Relaxed structures from a DFT study of (3-aminopropyl)triethoxysilane adsorbed on Si(100)-(2×1), with one OH and one H on each dimer, and every OH on the same side of the row

They can include metastable forms and reference structures, such as a clean host or a free molecule. Learned potentials proposed many of the starting structures, and made any amorphous part.

A slab (C9H71NO11Si113), relaxed in r2SCAN+rVV10 with the first 64 atoms held:
205
Lattice="15.3747 0 0 0 15.3747 0 0 0 35" pbc="T T F"
H 1.139 0 5.006
H 2.704 0 5.006
H 4.983 0 5.006
H 6.548 0 5.006
H 8.827 0 5.006
H 10.392 0 5.006
H 12.671 0 5.006
H 14.235 0 5.006
H 1.137 3.844 5
H 2.707 3.844 5
H 4.98 3.844 5
H 6.551 3.844 5
H 8.824 3.844 5
H 10.395 3.844 5
H 12.668 3.844 5
H 14.238 3.844 5
H 1.139 7.687 5.006
H 2.704 7.687 5.006
H 4.983 7.687 5.006
H 6.548 7.687 5.006
H 8.827 7.687 5.006
H 10.392 7.687 5.006
H 12.671 7.687 5.006
H 14.235 7.687 5.006
H 1.137 11.531 5
H 2.707 11.531 5
H 4.98 11.531 5
H 6.551 11.531 5
H 8.824 11.531 5
H 10.395 11.531 5
H 12.668 11.531 5
H 14.238 11.531 5
Si 0 0 5.928
Si 3.844 0 5.928
Si 7.687 0 5.928
Si 11.531 0 5.928
Si 0 3.844 5.928
Si 3.844 3.844 5.928
Si 7.687 3.844 5.928
Si 11.531 3.844 5.928
Si 0 7.687 5.928
Si 3.844 7.687 5.928
Si 7.687 7.687 5.928
Si 11.531 7.687 5.928
Si 0 11.531 5.928
Si 3.844 11.531 5.928
Si 7.687 11.531 5.928
Si 11.531 11.531 5.928
Si 0 1.922 7.287
Si 3.844 1.922 7.287
Si 7.687 1.922 7.287
Si 11.531 1.922 7.287
Si 0 5.766 7.287
Si 3.844 5.766 7.287
Si 7.687 5.766 7.287
Si 11.531 5.766 7.287
Si 0 9.609 7.287
Si 3.844 9.609 7.287
Si 7.687 9.609 7.287
Si 11.531 9.609 7.287
Si 0 13.453 7.287
Si 3.844 13.453 7.287
Si 7.687 13.453 7.287
Si 11.531 13.453 7.287
Si 1.922 1.954 8.646
Si 5.767 1.954 8.647
Si 9.608 1.952 8.644
Si 13.453 1.953 8.641
Si 1.921 5.732 8.646
Si 5.767 5.732 8.647
Si 9.606 5.733 8.644
Si 13.454 5.737 8.641
Si 1.922 9.643 8.645
Si 5.766 9.643 8.646
Si 9.608 9.643 8.643
Si 13.453 9.64 8.644
Si 1.92 13.431 8.647
Si 5.769 13.43 8.648
Si 9.604 13.422 8.64
Si 13.456 13.416 8.637
Si 1.919 0.008 9.935
Si 5.778 0.007 9.935
Si 1.921 7.688 9.923
Si 5.764 7.688 9.923
Si 9.605 7.689 9.919
Si 13.451 7.688 9.923
Si 9.594 15.371 9.92
Si 13.459 15.368 9.907
Si 1.922 3.842 10.087
Si 5.772 3.842 10.089
Si 9.6 3.842 10.08
Si 13.456 3.847 10.072
Si 1.922 11.536 10.077
Si 5.769 11.535 10.081
Si 9.608 11.533 10.077
Si 13.453 11.53 10.078
Si -0.001 7.676 11.244
Si 3.842 7.672 11.245
Si 7.686 7.675 11.244
Si 11.525 7.671 11.239
Si 11.531 15.333 11.203
Si 3.851 15.369 11.243
Si 7.693 0.01 11.276
Si 15.361 0.002 11.251
Si 3.848 3.829 11.482
Si 7.689 3.82 11.501
Si 11.531 3.837 11.457
Si 15.37 3.832 11.482
Si 0.001 11.534 11.475
Si 3.844 11.534 11.474
Si 7.691 11.537 11.48
Si 11.53 11.528 11.473
Si 11.526 1.791 12.643
Si 3.87 1.811 12.732
Si 11.523 5.848 12.723
Si 3.845 5.85 12.735
Si 7.692 5.854 12.729
Si 15.373 5.853 12.73
Si 3.836 9.509 12.715
Si 7.683 9.51 12.718
Si 11.519 9.505 12.713
Si 15.37 9.51 12.72
Si 3.854 13.549 12.729
Si 7.691 13.549 12.744
Si 11.529 13.543 12.726
Si 15.369 13.551 12.729
Si 7.686 1.82 12.797
Si 15.351 1.822 12.751
Si 1.931 1.219 13.925
Si 13.393 1.214 13.943
Si 1.92 6.479 13.94
Si 5.772 6.489 13.933
Si 9.61 6.474 13.944
Si 13.444 6.488 13.92
Si 1.914 8.903 13.944
Si 5.755 8.909 13.94
Si 9.598 8.897 13.945
Si 13.438 8.906 13.934
Si 1.922 14.168 13.924
Si 9.617 14.17 13.948
Si 13.448 14.167 13.94
Si 5.759 1.195 14.041
Si 9.658 1.221 13.956
Si 5.768 14.152 13.959
H 1.917 5.966 15.35
H 5.786 5.998 15.348
H 9.615 5.958 15.348
H 13.424 6.002 15.333
H 1.917 13.638 15.324
H 5.754 13.595 15.346
H 9.636 13.639 15.345
H 13.446 13.647 15.344
O 13.096 1.846 15.449
O 2.008 1.879 15.439
O 9.819 1.861 15.479
O 1.836 9.543 15.485
O 5.656 9.544 15.48
O 9.507 9.543 15.48
O 13.349 9.535 15.478
O 5.741 1.67 15.597
H 3.446 3.674 15.74
H 10.741 1.937 15.757
H 5.215 2.49 15.877
H 2.686 9.649 15.925
H 10.346 9.638 15.941
H 14.193 9.636 15.929
H 6.496 9.655 15.936
H 13.818 2.01 16.087
H 1.555 1.394 16.158
N 4.183 3.653 16.44
H 14.662 4.52 16.425
H 4.528 4.6 16.551
H 12.332 3.827 17.028
H 3.277 15.013 17.035
H 1.747 4.069 17.287
O 14.773 2.732 17.401
C 14.428 4.131 17.419
H 3.37 2.086 17.506
H 0.971 14.064 17.494
O 0.905 0.722 17.613
C 3.615 3.133 17.687
H 12.734 5.401 17.72
C 12.97 4.335 17.752
C 2.923 14.795 18.044
H 15.064 4.657 18.138
C 1.414 14.846 18.115
C 2.372 3.879 18.165
H 3.268 13.795 18.313
H 12.418 1.478 18.373
Si 0.302 1.952 18.53
H 4.393 3.15 18.455
H 2.665 4.862 18.549
H 3.38 0.133 18.731
H 12.741 3.961 18.751
H 14.061 15.032 18.765
H 1.066 14.702 19.142
C 1.576 3.101 19.236
H 11.669 0.162 19.278
C 12.429 0.944 19.323
C 13.787 0.332 19.585
O 14.802 1.334 19.754
H 2.257 2.54 19.887
H 1.053 3.79 19.908
H 12.162 1.64 20.12
H 13.779 15.122 20.508

A slab (C9H71NO11Si113), relaxed in r2SCAN+rVV10 with the first 64 atoms held:
205
Lattice="15.3747 0 0 0 15.3747 0 0 0 35" pbc="T T F"
H 1.139 0 5.006
H 2.704 0 5.006
H 4.983 0 5.006
H 6.548 0 5.006
H 8.827 0 5.006
H 10.392 0 5.006
H 12.671 0 5.006
H 14.235 0 5.006
H 1.137 3.844 5
H 2.707 3.844 5
H 4.98 3.844 5
H 6.551 3.844 5
H 8.824 3.844 5
H 10.395 3.844 5
H 12.668 3.844 5
H 14.238 3.844 5
H 1.139 7.687 5.006
H 2.704 7.687 5.006
H 4.983 7.687 5.006
H 6.548 7.687 5.006
H 8.827 7.687 5.006
H 10.392 7.687 5.006
H 12.671 7.687 5.006
H 14.235 7.687 5.006
H 1.137 11.531 5
H 2.707 11.531 5
H 4.98 11.531 5
H 6.551 11.531 5
H 8.824 11.531 5
H 10.395 11.531 5
H 12.668 11.531 5
H 14.238 11.531 5
Si 0 0 5.928
Si 3.844 0 5.928
Si 7.687 0 5.928
Si 11.531 0 5.928
Si 0 3.844 5.928
Si 3.844 3.844 5.928
Si 7.687 3.844 5.928
Si 11.531 3.844 5.928
Si 0 7.687 5.928
Si 3.844 7.687 5.928
Si 7.687 7.687 5.928
Si 11.531 7.687 5.928
Si 0 11.531 5.928
Si 3.844 11.531 5.928
Si 7.687 11.531 5.928
Si 11.531 11.531 5.928
Si 0 1.922 7.287
Si 3.844 1.922 7.287
Si 7.687 1.922 7.287
Si 11.531 1.922 7.287
Si 0 5.766 7.287
Si 3.844 5.766 7.287
Si 7.687 5.766 7.287
Si 11.531 5.766 7.287
Si 0 9.609 7.287
Si 3.844 9.609 7.287
Si 7.687 9.609 7.287
Si 11.531 9.609 7.287
Si 0 13.453 7.287
Si 3.844 13.453 7.287
Si 7.687 13.453 7.287
Si 11.531 13.453 7.287
Si 1.922 1.954 8.645
Si 5.765 1.953 8.643
Si 9.609 1.954 8.642
Si 13.454 1.954 8.647
Si 1.921 5.733 8.645
Si 5.765 5.737 8.642
Si 9.61 5.735 8.643
Si 13.453 5.733 8.647
Si 1.922 9.642 8.644
Si 5.766 9.641 8.647
Si 9.608 9.641 8.643
Si 13.453 9.645 8.646
Si 1.922 13.425 8.644
Si 5.765 13.417 8.64
Si 9.61 13.421 8.64
Si 13.454 13.431 8.649
Si 1.92 0.002 9.926
Si 13.453 0.008 9.938
Si 1.92 7.688 9.923
Si 5.763 7.688 9.925
Si 9.605 7.689 9.921
Si 13.45 7.689 9.922
Si 5.766 15.368 9.913
Si 9.613 15.373 9.915
Si 1.919 3.843 10.084
Si 5.766 3.847 10.074
Si 9.614 3.845 10.078
Si 13.453 3.842 10.086
Si 1.925 11.533 10.079
Si 5.767 11.532 10.084
Si 9.607 11.531 10.077
Si 13.453 11.537 10.083
Si 11.522 0 11.25
Si 3.84 7.673 11.246
Si 7.685 7.672 11.245
Si 11.526 7.676 11.241
Si 15.372 7.676 11.243
Si 3.849 15.355 11.235
Si 7.688 15.35 11.225
Si 0.006 -0.001 11.259
Si 0 3.827 11.489
Si 3.846 3.839 11.473
Si 7.689 3.841 11.466
Si 11.531 3.826 11.484
Si 0.006 11.534 11.476
Si 3.845 11.529 11.482
Si 7.691 11.53 11.483
Si 11.525 11.534 11.475
Si 3.855 1.812 12.706
Si 7.69 1.809 12.682
Si 11.527 1.813 12.748
Si -0.001 5.854 12.731
Si 3.845 5.852 12.734
Si 7.688 5.851 12.733
Si 11.523 5.852 12.723
Si 3.837 9.503 12.724
Si 7.681 9.503 12.723
Si 11.518 9.509 12.717
Si 15.37 9.509 12.717
Si 0.005 13.547 12.737
Si 3.846 13.547 12.738
Si 7.695 13.55 12.735
Si 11.523 13.55 12.728
Si 15.366 1.816 12.762
Si 1.943 1.219 13.946
Si 5.78 1.218 13.929
Si 1.921 6.476 13.942
Si 5.767 6.472 13.944
Si 9.61 6.472 13.945
Si 13.443 6.494 13.92
Si 1.909 8.9 13.948
Si 5.755 8.895 13.948
Si 9.598 8.895 13.948
Si 13.44 8.913 13.936
Si 13.447 14.143 13.936
Si 5.772 14.17 13.941
Si 9.577 1.244 13.965
Si 13.439 1.187 13.995
Si 1.927 14.168 13.954
Si 9.612 14.184 13.952
H 1.914 5.958 15.348
H 5.765 5.956 15.348
H 9.616 5.954 15.348
H 13.426 6.001 15.334
H 9.61 13.637 15.346
H 13.44 13.579 15.32
H 5.775 13.661 15.348
O 9.343 1.932 15.445
H 1.936 13.65 15.356
O 13.4 1.705 15.535
O 1.977 1.89 15.483
O 5.732 1.872 15.462
O 1.806 9.542 15.483
O 5.656 9.54 15.482
O 9.505 9.54 15.483
O 13.351 9.542 15.478
H 14.016 2.491 15.824
H 2.854 1.924 15.88
H 6.597 2.011 15.865
H 14.905 4.485 15.859
H 14.191 9.643 15.936
H 2.638 9.622 15.959
H 6.489 9.61 15.96
H 10.342 9.615 15.953
H 9.935 1.709 16.197
H 0.522 3.221 16.187
N 14.969 3.605 16.363
H 12.232 3.473 16.541
H 8.39 0.033 16.956
H 15.267 0.564 17.046
H 12.916 15.18 17.087
H 15.199 14.188 17.28
C 12.182 3.659 17.616
H 13.384 5.457 17.632
O 10.692 1.253 17.686
H 10.621 14.567 17.698
C 14.962 15.151 17.737
C 14.761 3.826 17.805
H 11.282 4.269 17.763
C 13.481 15.238 18.021
C 8.644 15.363 18.016
C 13.405 4.462 18.091
C 10.142 0.029 18.215
H 0.17 4.469 18.225
H 14.831 2.853 18.295
H 8.246 14.431 18.422
H 8.161 0.824 18.525
Si 11.894 2.053 18.504
O 13.186 1.087 18.694
H 13.168 14.412 18.671
H 0.162 15.246 18.66
H 9.06 3.256 19.003
H 13.348 4.629 19.172
H 10.389 15.331 19.28
O 11.438 2.35 20.049
C 9.175 3.262 20.089
H 11.019 4.379 20.09
H 8.784 2.321 20.48
C 10.627 3.433 20.484
H 8.572 4.079 20.491
H 10.722 3.472 21.572

A slab (C9H71NO11Si113), relaxed in r2SCAN+rVV10 with the first 64 atoms held:
205
Lattice="15.3747 0 0 0 15.3747 0 0 0 35" pbc="T T F"
H 1.139 0 5.006
H 2.704 0 5.006
H 4.983 0 5.006
H 6.548 0 5.006
H 8.827 0 5.006
H 10.392 0 5.006
H 12.671 0 5.006
H 14.235 0 5.006
H 1.137 3.844 5
H 2.707 3.844 5
H 4.98 3.844 5
H 6.551 3.844 5
H 8.824 3.844 5
H 10.395 3.844 5
H 12.668 3.844 5
H 14.238 3.844 5
H 1.139 7.687 5.006
H 2.704 7.687 5.006
H 4.983 7.687 5.006
H 6.548 7.687 5.006
H 8.827 7.687 5.006
H 10.392 7.687 5.006
H 12.671 7.687 5.006
H 14.235 7.687 5.006
H 1.137 11.531 5
H 2.707 11.531 5
H 4.98 11.531 5
H 6.551 11.531 5
H 8.824 11.531 5
H 10.395 11.531 5
H 12.668 11.531 5
H 14.238 11.531 5
Si 0 0 5.928
Si 3.844 0 5.928
Si 7.687 0 5.928
Si 11.531 0 5.928
Si 0 3.844 5.928
Si 3.844 3.844 5.928
Si 7.687 3.844 5.928
Si 11.531 3.844 5.928
Si 0 7.687 5.928
Si 3.844 7.687 5.928
Si 7.687 7.687 5.928
Si 11.531 7.687 5.928
Si 0 11.531 5.928
Si 3.844 11.531 5.928
Si 7.687 11.531 5.928
Si 11.531 11.531 5.928
Si 0 1.922 7.287
Si 3.844 1.922 7.287
Si 7.687 1.922 7.287
Si 11.531 1.922 7.287
Si 0 5.766 7.287
Si 3.844 5.766 7.287
Si 7.687 5.766 7.287
Si 11.531 5.766 7.287
Si 0 9.609 7.287
Si 3.844 9.609 7.287
Si 7.687 9.609 7.287
Si 11.531 9.609 7.287
Si 0 13.453 7.287
Si 3.844 13.453 7.287
Si 7.687 13.453 7.287
Si 11.531 13.453 7.287
Si 1.922 1.955 8.645
Si 5.765 1.955 8.642
Si 9.609 1.952 8.642
Si 13.453 1.953 8.644
Si 1.925 5.743 8.647
Si 5.761 5.737 8.641
Si 9.612 5.732 8.637
Si 13.451 5.744 8.645
Si 1.923 9.641 8.648
Si 5.764 9.64 8.646
Si 9.609 9.643 8.641
Si 13.453 9.643 8.647
Si 1.923 13.418 8.648
Si 5.763 13.419 8.645
Si 9.611 13.422 8.643
Si 13.452 13.418 8.648
Si 1.921 0 9.922
Si 5.764 0.001 9.918
Si 9.608 0 9.922
Si 13.452 -0.001 9.923
Si 1.932 7.694 9.936
Si 5.75 7.686 9.923
Si 9.614 7.685 9.91
Si 13.45 7.695 9.934
Si 1.925 3.848 10.078
Si 5.763 3.846 10.073
Si 9.608 3.843 10.073
Si 13.455 3.848 10.072
Si 1.927 11.528 10.092
Si 5.758 11.529 10.085
Si 9.614 11.533 10.079
Si 13.452 11.528 10.092
Si 0.005 7.679 11.244
Si 7.687 7.651 11.209
Si 0 15.358 11.245
Si 3.844 15.365 11.24
Si 7.683 15.358 11.239
Si 11.53 15.363 11.244
Si 3.847 7.698 11.277
Si 11.52 7.694 11.251
Si 0 3.848 11.469
Si 7.684 3.84 11.467
Si 11.533 3.844 11.464
Si 3.847 3.852 11.476
Si 0.003 11.513 11.489
Si 3.845 11.507 11.503
Si 7.69 11.523 11.466
Si 11.527 11.515 11.493
Si 3.843 1.826 12.713
Si 7.675 1.82 12.71
Si 11.526 1.826 12.714
Si 15.368 1.825 12.71
Si 0.006 5.859 12.73
Si 3.845 5.862 12.743
Si 7.681 5.851 12.72
Si 11.524 5.859 12.712
Si 0.018 9.49 12.738
Si 7.684 9.479 12.661
Si 0.004 13.539 12.74
Si 3.852 13.544 12.726
Si 7.683 13.539 12.728
Si 11.529 13.543 12.734
Si 3.838 9.506 12.8
Si 11.513 9.504 12.768
Si 1.914 1.233 13.932
Si 5.755 1.214 13.943
Si 9.596 1.229 13.931
Si 13.446 1.224 13.94
Si 5.772 6.479 13.947
Si 9.605 6.458 13.929
Si 13.443 6.463 13.923
Si 9.554 8.875 13.948
Si 1.935 14.191 13.926
Si 5.767 14.166 13.945
Si 9.602 14.187 13.926
Si 13.451 14.176 13.938
Si 1.922 6.46 13.961
Si 1.91 8.876 14.042
Si 5.808 8.904 13.96
Si 13.464 8.888 13.953
H 1.909 5.901 15.348
H 5.791 5.946 15.344
H 9.606 5.938 15.331
H 13.406 5.897 15.305
H 1.968 13.723 15.348
H 5.767 13.651 15.348
H 9.584 13.716 15.345
H 13.446 13.676 15.349
O 1.815 1.866 15.473
O 5.662 1.862 15.477
O 9.504 1.864 15.472
O 13.366 1.863 15.479
O 5.95 9.542 15.486
O 9.285 9.466 15.477
O 13.564 9.56 15.46
O 1.873 9.354 15.599
H 14.988 11.334 15.595
H 6.866 9.606 15.784
H 1.378 10.207 15.837
H 2.655 1.977 15.929
H 6.501 1.96 15.938
H 10.346 1.972 15.924
H 14.214 1.979 15.919
H 10.022 9.533 16.112
H 10.412 11.812 16.145
H 13.238 9.081 16.245
H 0.694 12.393 16.226
N 0.361 11.436 16.277
H 13.292 11.93 17.042
H 14.29 6.495 17.156
H 15.353 7.91 17.194
C 10.507 11.664 17.221
O 11.049 10.338 17.392
H 8.453 11.091 17.517
H 14.966 10.063 17.61
C 15.182 11.132 17.599
H 11.22 12.404 17.593
H 8.776 12.816 17.727
C 14.801 7.198 17.812
O 12.857 8.634 17.937
C 9.17 11.814 17.908
C 13.917 11.915 17.94
H 14.181 12.958 18.146
H 0.584 11.307 18.349
H 0.15 6.642 18.412
H 8.969 8.786 18.529
Si 12.042 9.897 18.624
C 13.815 7.89 18.72
H 9.264 11.667 18.985
C 13.136 11.31 19.122
H 13.269 7.166 19.332
H 10.879 7.426 19.365
H 14.335 8.573 19.402
C 9.015 8.485 19.576
H 12.497 12.065 19.592
H 8.405 7.588 19.697
H 13.822 10.993 19.915
C 10.44 8.204 20
O 11.254 9.384 19.951
H 8.583 9.28 20.185
H 10.475 7.852 21.033

A slab (C9H71NO11Si113), relaxed in r2SCAN+rVV10 with the first 64 atoms held:
205
Lattice="15.3747 0 0 0 15.3747 0 0 0 35" pbc="T T F"
H 1.139 0 5.006
H 2.704 0 5.006
H 4.983 0 5.006
H 6.548 0 5.006
H 8.827 0 5.006
H 10.392 0 5.006
H 12.671 0 5.006
H 14.235 0 5.006
H 1.137 3.844 5
H 2.707 3.844 5
H 4.98 3.844 5
H 6.551 3.844 5
H 8.824 3.844 5
H 10.395 3.844 5
H 12.668 3.844 5
H 14.238 3.844 5
H 1.139 7.687 5.006
H 2.704 7.687 5.006
H 4.983 7.687 5.006
H 6.548 7.687 5.006
H 8.827 7.687 5.006
H 10.392 7.687 5.006
H 12.671 7.687 5.006
H 14.235 7.687 5.006
H 1.137 11.531 5
H 2.707 11.531 5
H 4.98 11.531 5
H 6.551 11.531 5
H 8.824 11.531 5
H 10.395 11.531 5
H 12.668 11.531 5
H 14.238 11.531 5
Si 0 0 5.928
Si 3.844 0 5.928
Si 7.687 0 5.928
Si 11.531 0 5.928
Si 0 3.844 5.928
Si 3.844 3.844 5.928
Si 7.687 3.844 5.928
Si 11.531 3.844 5.928
Si 0 7.687 5.928
Si 3.844 7.687 5.928
Si 7.687 7.687 5.928
Si 11.531 7.687 5.928
Si 0 11.531 5.928
Si 3.844 11.531 5.928
Si 7.687 11.531 5.928
Si 11.531 11.531 5.928
Si 0 1.922 7.287
Si 3.844 1.922 7.287
Si 7.687 1.922 7.287
Si 11.531 1.922 7.287
Si 0 5.766 7.287
Si 3.844 5.766 7.287
Si 7.687 5.766 7.287
Si 11.531 5.766 7.287
Si 0 9.609 7.287
Si 3.844 9.609 7.287
Si 7.687 9.609 7.287
Si 11.531 9.609 7.287
Si 0 13.453 7.287
Si 3.844 13.453 7.287
Si 7.687 13.453 7.287
Si 11.531 13.453 7.287
Si 1.921 1.954 8.65
Si 5.765 1.952 8.643
Si 9.608 1.953 8.638
Si 13.455 1.954 8.646
Si 1.921 5.73 8.65
Si 5.764 5.734 8.644
Si 9.609 5.738 8.639
Si 13.455 5.733 8.647
Si 1.921 9.643 8.647
Si 5.766 9.641 8.643
Si 9.607 9.644 8.64
Si 13.454 9.642 8.644
Si 5.764 13.421 8.642
Si 9.61 13.417 8.636
Si 13.456 13.428 8.647
Si 1.922 13.434 8.653
Si 1.92 0.012 9.947
Si 5.761 -0.001 9.92
Si 13.467 0.006 9.932
Si 1.915 7.687 9.925
Si 5.761 7.688 9.921
Si 9.599 7.693 9.914
Si 13.451 7.689 9.922
Si 9.617 15.369 9.905
Si 1.916 3.839 10.095
Si 5.76 3.842 10.079
Si 9.612 3.846 10.067
Si 13.464 3.841 10.086
Si 1.923 11.537 10.082
Si 5.767 11.53 10.078
Si 9.608 11.532 10.077
Si 13.454 11.533 10.078
Si 3.839 7.677 11.24
Si 7.681 7.671 11.242
Si 11.52 7.685 11.228
Si 7.696 15.342 11.215
Si 11.532 15.362 11.229
Si 0 0.012 11.281
Si 3.852 -0.001 11.261
Si 15.369 7.67 11.252
Si -0.001 3.819 11.51
Si 3.844 3.825 11.487
Si 7.691 3.841 11.46
Si 11.531 3.835 11.463
Si -0.001 11.534 11.478
Si 3.849 11.531 11.478
Si 7.688 11.526 11.477
Si 11.529 11.532 11.471
Si 7.704 1.804 12.665
Si 11.535 1.813 12.704
Si 7.685 5.85 12.729
Si 15.364 5.849 12.748
Si 3.841 5.853 12.722
Si 11.514 5.86 12.698
Si 3.836 9.506 12.721
Si 7.678 9.501 12.72
Si 11.516 9.511 12.714
Si 15.366 9.509 12.721
Si 3.852 13.545 12.736
Si 7.691 13.544 12.728
Si 11.532 13.549 12.72
Si 15.373 13.544 12.741
Si 0.011 1.817 12.808
Si 3.847 1.816 12.765
Si 5.812 1.22 13.927
Si 9.605 1.215 13.917
Si 1.925 6.481 13.934
Si 5.762 6.471 13.937
Si 9.609 6.473 13.934
Si 13.417 6.492 13.914
Si 1.909 8.903 13.946
Si 5.752 8.895 13.947
Si 9.595 8.895 13.943
Si 13.434 8.907 13.935
Si 1.927 14.14 13.948
Si 5.775 14.171 13.945
Si 9.614 14.168 13.933
Si 13.445 14.164 13.943
Si 1.948 1.183 14.04
Si 13.414 1.222 13.995
H 5.756 5.95 15.341
H 1.962 5.973 15.341
H 9.623 5.951 15.335
H 13.316 6 15.316
H 1.936 13.586 15.338
H 13.415 13.603 15.328
H 5.787 13.657 15.349
H 9.616 13.658 15.339
O 5.91 1.904 15.449
O 9.487 1.876 15.446
O 13.162 1.85 15.502
O 1.816 9.536 15.487
O 5.656 9.534 15.483
O 9.497 9.537 15.479
O 13.344 9.53 15.481
O 1.985 1.636 15.599
H 6.812 1.977 15.783
H 4.309 3.628 15.844
H 15.18 4.87 15.834
H 10.325 1.974 15.911
H 2.633 2.368 15.95
H 2.655 9.631 15.948
H 14.185 9.608 15.943
H 6.492 9.619 15.953
H 10.33 9.607 15.955
H 13.847 1.762 16.198
H 15.243 15.261 16.191
N 3.589 3.471 16.542
H 3.008 4.302 16.607
C 15.092 4.756 16.917
H 14.112 4.308 17.118
C 15.302 0.052 17.273
O 0.768 3.878 17.326
H 14.447 6.777 17.283
H 0.822 6.536 17.41
O 14.97 1.423 17.522
C 15.223 6.087 17.621
H 0.963 15.233 17.56
H 4.778 2.248 17.716
H 13.313 14.736 17.711
C 4.237 3.189 17.833
H 14.553 13.477 17.765
H 2.58 1.229 18.039
C 14.341 14.521 18.005
H 4.975 3.962 18.082
Si 0.531 2.569 18.257
H 15.126 5.953 18.699
C 2.201 1.944 18.773
C 3.244 3.067 18.98
H 2.757 4.035 19.141
H 14.429 14.652 19.086
O 15.007 3.117 19.514
H 13.473 1.736 19.623
H 2.068 1.387 19.705
H 3.828 2.869 19.882
C 14.08 2.363 20.285
H 13.414 3.085 20.765
H 0.019 0.745 20.87
C 14.77 1.514 21.333
H 14.032 1.012 21.962
H 0.032 2.131 21.969

A slab (H48O8Si112), relaxed in r2SCAN+rVV10 with the first 64 atoms held:
168
Lattice="15.3747 0 0 0 15.3747 0 0 0 28" pbc="T T F"
H 1.139 0 5.006
H 2.704 0 5.006
H 4.983 0 5.006
H 6.548 0 5.006
H 8.827 0 5.006
H 10.392 0 5.006
H 12.671 0 5.006
H 14.235 0 5.006
H 1.137 3.844 5
H 2.707 3.844 5
H 4.98 3.844 5
H 6.551 3.844 5
H 8.824 3.844 5
H 10.395 3.844 5
H 12.668 3.844 5
H 14.238 3.844 5
H 1.139 7.687 5.006
H 2.704 7.687 5.006
H 4.983 7.687 5.006
H 6.548 7.687 5.006
H 8.827 7.687 5.006
H 10.392 7.687 5.006
H 12.671 7.687 5.006
H 14.235 7.687 5.006
H 1.137 11.531 5
H 2.707 11.531 5
H 4.98 11.531 5
H 6.551 11.531 5
H 8.824 11.531 5
H 10.395 11.531 5
H 12.668 11.531 5
H 14.238 11.531 5
Si 0 0 5.928
Si 3.844 0 5.928
Si 7.687 0 5.928
Si 11.531 0 5.928
Si 0 3.844 5.928
Si 3.844 3.844 5.928
Si 7.687 3.844 5.928
Si 11.531 3.844 5.928
Si 0 7.687 5.928
Si 3.844 7.687 5.928
Si 7.687 7.687 5.928
Si 11.531 7.687 5.928
Si 0 11.531 5.928
Si 3.844 11.531 5.928
Si 7.687 11.531 5.928
Si 11.531 11.531 5.928
Si 0 1.922 7.287
Si 3.844 1.922 7.287
Si 7.687 1.922 7.287
Si 11.531 1.922 7.287
Si 0 5.766 7.287
Si 3.844 5.766 7.287
Si 7.687 5.766 7.287
Si 11.531 5.766 7.287
Si 0 9.609 7.287
Si 3.844 9.609 7.287
Si 7.687 9.609 7.287
Si 11.531 9.609 7.287
Si 0 13.453 7.287
Si 3.844 13.453 7.287
Si 7.687 13.453 7.287
Si 11.531 13.453 7.287
Si 1.921 1.955 8.644
Si 5.767 1.954 8.645
Si 9.608 1.954 8.644
Si 13.454 1.955 8.644
Si 1.919 5.736 8.643
Si 5.768 5.735 8.645
Si 9.606 5.735 8.644
Si 13.456 5.736 8.644
Si 1.921 9.641 8.644
Si 5.766 9.641 8.645
Si 9.608 9.641 8.645
Si 13.453 9.641 8.644
Si 1.917 13.423 8.644
Si 5.771 13.423 8.644
Si 9.604 13.422 8.644
Si 13.458 13.423 8.644
Si 1.909 0.002 9.924
Si 5.781 0.001 9.923
Si 9.594 0 9.922
Si 13.466 0.002 9.923
Si 1.92 7.688 9.923
Si 5.765 7.688 9.923
Si 9.606 7.688 9.924
Si 13.451 7.689 9.924
Si 1.915 3.845 10.08
Si 5.774 3.844 10.082
Si 9.601 3.844 10.081
Si 13.46 3.845 10.08
Si 1.922 11.532 10.079
Si 5.77 11.532 10.081
Si 9.607 11.532 10.081
Si 13.454 11.531 10.08
Si 3.842 7.669 11.241
Si 7.685 7.677 11.246
Si 11.528 7.67 11.242
Si 15.373 7.678 11.243
Si 3.845 15.341 11.212
Si 11.53 15.34 11.211
Si 0 0.011 11.274
Si 7.688 0.008 11.275
Si 0.001 3.834 11.495
Si 3.843 3.846 11.462
Si 7.688 3.832 11.498
Si 11.532 3.846 11.461
Si 0.001 11.527 11.478
Si 3.846 11.522 11.474
Si 7.688 11.532 11.486
Si 11.531 11.522 11.475
Si 3.856 1.804 12.657
Si 11.518 1.803 12.653
Si 0.001 5.861 12.732
Si 3.846 5.853 12.734
Si 7.688 5.859 12.735
Si 11.53 5.853 12.734
Si 3.838 9.499 12.716
Si 7.68 9.506 12.728
Si 11.523 9.5 12.719
Si 15.368 9.505 12.727
Si -0.001 13.544 12.735
Si 3.855 13.54 12.722
Si 11.522 13.54 12.723
Si 7.688 13.55 12.745
Si 0.001 1.833 12.794
Si 7.688 1.828 12.79
Si 1.984 1.194 13.932
Si 13.39 1.198 13.93
Si 1.924 6.475 13.943
Si 5.767 6.473 13.946
Si 9.61 6.473 13.947
Si 13.453 6.474 13.942
Si 1.915 8.898 13.947
Si 5.751 8.895 13.948
Si 9.6 8.896 13.949
Si 13.438 8.897 13.946
Si 1.931 14.152 13.932
Si 13.445 14.155 13.934
Si 5.729 1.218 13.964
Si 9.648 1.218 13.963
Si 5.762 14.168 13.951
Si 9.614 14.168 13.951
H 1.921 5.959 15.346
H 5.763 5.958 15.349
H 9.611 5.957 15.349
H 13.454 5.96 15.346
H 5.744 13.638 15.348
H 9.632 13.638 15.348
H 1.937 13.654 15.344
H 13.439 13.655 15.345
O 2.267 1.809 15.468
O 13.1 1.824 15.46
O 5.626 1.864 15.485
O 9.754 1.865 15.484
O 1.827 9.546 15.479
O 5.633 9.544 15.478
O 9.507 9.545 15.48
O 13.33 9.544 15.478
H 4.724 1.977 15.806
H 10.658 1.976 15.803
H 2.661 9.604 15.956
H 6.453 9.596 15.979
H 10.337 9.602 15.963
H 14.152 9.586 15.976
H 1.709 1.487 16.179
H 13.7 1.565 16.163
